Relaxed crystal structures

Mg3CdTe4 (Pmn21), relaxed in HSE06:
{"group": "Pmn2_1", "cell": {"a": 9.199, "b": 7.966, "c": 7.471}, "sites": [["Mg", "2a", 0, 0.1672, 0], ["Mg", "4b", 0.2502, 0.6664, 0.0001], ["Cd", "2a", 0, 0.8335, 0.498], ["Te", "2a", 0, 0.1704, 0.6249], ["Te", "2a", 0, 0.8337, 0.1172], ["Te", "4b", 0.2474, 0.335, 0.125]]}

Mg2CdTe3 (P42/mmc), relaxed in HSE06:
{"group": "P4_2/mmc", "cell": {"a": 7.966, "c": 8.047}, "sites": [["Cd", "2e", 0, 0, 0.25], ["Mg", "4k", 0.2525, 0.5, 0.5], ["Te", "2f", 0.5, 0.5, 0.25], ["Te", "4j", 0.253, 0, 0]]}

Mg2CdTe3 (P42/mmc), relaxed in r2SCAN:
{"group": "P4_2/mmc", "cell": {"a": 7.971, "c": 8.047}, "sites": [["Cd", "2e", 0, 0, 0.25], ["Mg", "4k", 0.2527, 0.5, 0.5], ["Te", "2f", 0.5, 0.5, 0.25], ["Te", "4j", 0.2531, 0, 0]]}

CaMgCd2Te4 (Pmn21), relaxed in HSE06:
{"group": "Pmn2_1", "cell": {"a": 9.488, "b": 8.198, "c": 7.644}, "sites": [["Mg", "2a", 0, 0.1774, 0], ["Cd", "4b", 0.2479, 0.6657, 0.001], ["Ca", "2a", 0, 0.8355, 0.5038], ["Te", "2a", 0, 0.1889, 0.6342], ["Te", "2a", 0, 0.8456, 0.0997], ["Te", "4b", 0.2352, 0.341, 0.1294]]}

CdTiO3 (Pnma), relaxed in HSE06:
{"group": "Pbnm", "cell": {"a": 5.295, "b": 5.411, "c": 7.607}, "sites": [["Cd", "4c", 0.9913, 0.0381, 0.25], ["Ti", "4b", 0, 0.5, 0], ["O", "4c", 0.0902, 0.472, 0.25], ["O", "8d", 0.7023, 0.2952, 0.0471]]}

NaMgCdAlTe4 (I-4), relaxed in HSE06:
{"group": "I-4", "cell": {"a": 6.745, "c": 12.133}, "sites": [["Na", "2a", 0, 0, 0], ["Al", "2b", 0, 0, 0.5], ["Mg", "2c", 0, 0.5, 0.25], ["Cd", "2d", 0, 0.5, 0.75], ["Te", "8g", 0.2735, 0.2793, 0.1246]]}

NaCd2AlTe4 (I-42m), relaxed in r2SCAN:
{"group": "I-42m", "cell": {"a": 6.77, "c": 12.118}, "sites": [["Na", "2a", 0, 0, 0], ["Al", "2b", 0, 0, 0.5], ["Cd", "4d", 0, 0.5, 0.25], ["Te", "8i", 0.2744, 0.2744, 0.1224]]}

LiCdZnInTe4 (I-4), relaxed in r2SCAN:
{"group": "I-4", "cell": {"a": 6.4, "c": 12.667}, "sites": [["Li", "2a", 0, 0, 0], ["In", "2b", 0, 0, 0.5], ["Zn", "2c", 0, 0.5, 0.25], ["Cd", "2d", 0, 0.5, 0.75], ["Te", "8g", 0.2329, 0.2579, 0.1268]]}

Na2MgCd3Al2Te8 (P-4), relaxed in HSE06:
{"group": "P-4", "cell": {"a": 6.756, "c": 12.162}, "sites": [["Mg", "1a", 0, 0, 0], ["Cd", "1b", 0, 0, 0.5], ["Cd", "1c", 0.5, 0.5, 0], ["Cd", "1d", 0.5, 0.5, 0.5], ["Na", "2g", 0, 0.5, 0.7529], ["Al", "2g", 0, 0.5, 0.2493], ["Te", "4h", 0.2742, 0.7797, 0.8753], ["Te", "4h", 0.7751, 0.2754, 0.372]]}

Na2MgCd3Al2Te8 (P1), relaxed in HSE06:
{"group": "P1", "cell": {"a": 9.503, "b": 7.833, "c": 7.499, "alpha": 90.07, "beta": 90.03, "gamma": 89.95}, "sites": [["Al", "1a", 0, 0.178, 0], ["Al", "1a", 0.5008, 0.8133, 0.5005], ["Na", "1a", 0.004, 0.8378, 0.505], ["Na", "1a", 0.4974, 0.1493, 0.0091], ["Mg", "1a", 0.2463, 0.6664, 0.0015], ["Cd", "1a", 0.7551, 0.6668, -0.0014], ["Cd", "1a", 0.2542, 0.3262, 0.4992], ["Cd", "1a", 0.7456, 0.3254, 0.4983], ["Te", "1a", 0.0001, 0.1995, 0.6515], ["Te", "1a", 0.498, 0.7859, 0.1524], ["Te", "1a", 0.0029, 0.8543, 0.096], ["Te", "1a", 0.5, 0.1362, 0.5992], ["Te", "1a", 0.2256, 0.329, 0.1208], ["Te", "1a", 0.7715, 0.3231, 0.1198], ["Te", "1a", 0.276, 0.6669, 0.6287], ["Te", "1a", 0.7296, 0.6688, 0.6201]]}

Na2MgCd3Al2Te8 (P1), relaxed in HSE06:
{"group": "P1", "cell": {"a": 9.104, "b": 8.11, "c": 7.557, "alpha": 89.88, "beta": 90.38, "gamma": 89.99}, "sites": [["Al", "1a", 0, 0.167, 0], ["Al", "1a", 0.5004, 0.8315, 0.501], ["Mg", "1a", 0.5045, 0.1507, 0.0032], ["Cd", "1a", 0.0045, 0.8492, 0.5016], ["Na", "1a", 0.2492, 0.6607, -0.0052], ["Na", "1a", 0.7426, 0.335, 0.4916], ["Cd", "1a", 0.753, 0.6818, -0.0021], ["Cd", "1a", 0.254, 0.3165, 0.497], ["Te", "1a", 0.0057, 0.1673, 0.6528], ["Te", "1a", 0.4928, 0.1295, 0.6319], ["Te", "1a", 0.2652, 0.6609, 0.5926], ["Te", "1a", 0.7405, 0.689, 0.6212], ["Te", "1a", 0.5085, 0.8377, 0.1541], ["Te", "1a", 0.9958, 0.866, 0.1244], ["Te", "1a", 0.7628, 0.3356, 0.0899], ["Te", "1a", 0.2423, 0.3051, 0.1204]]}
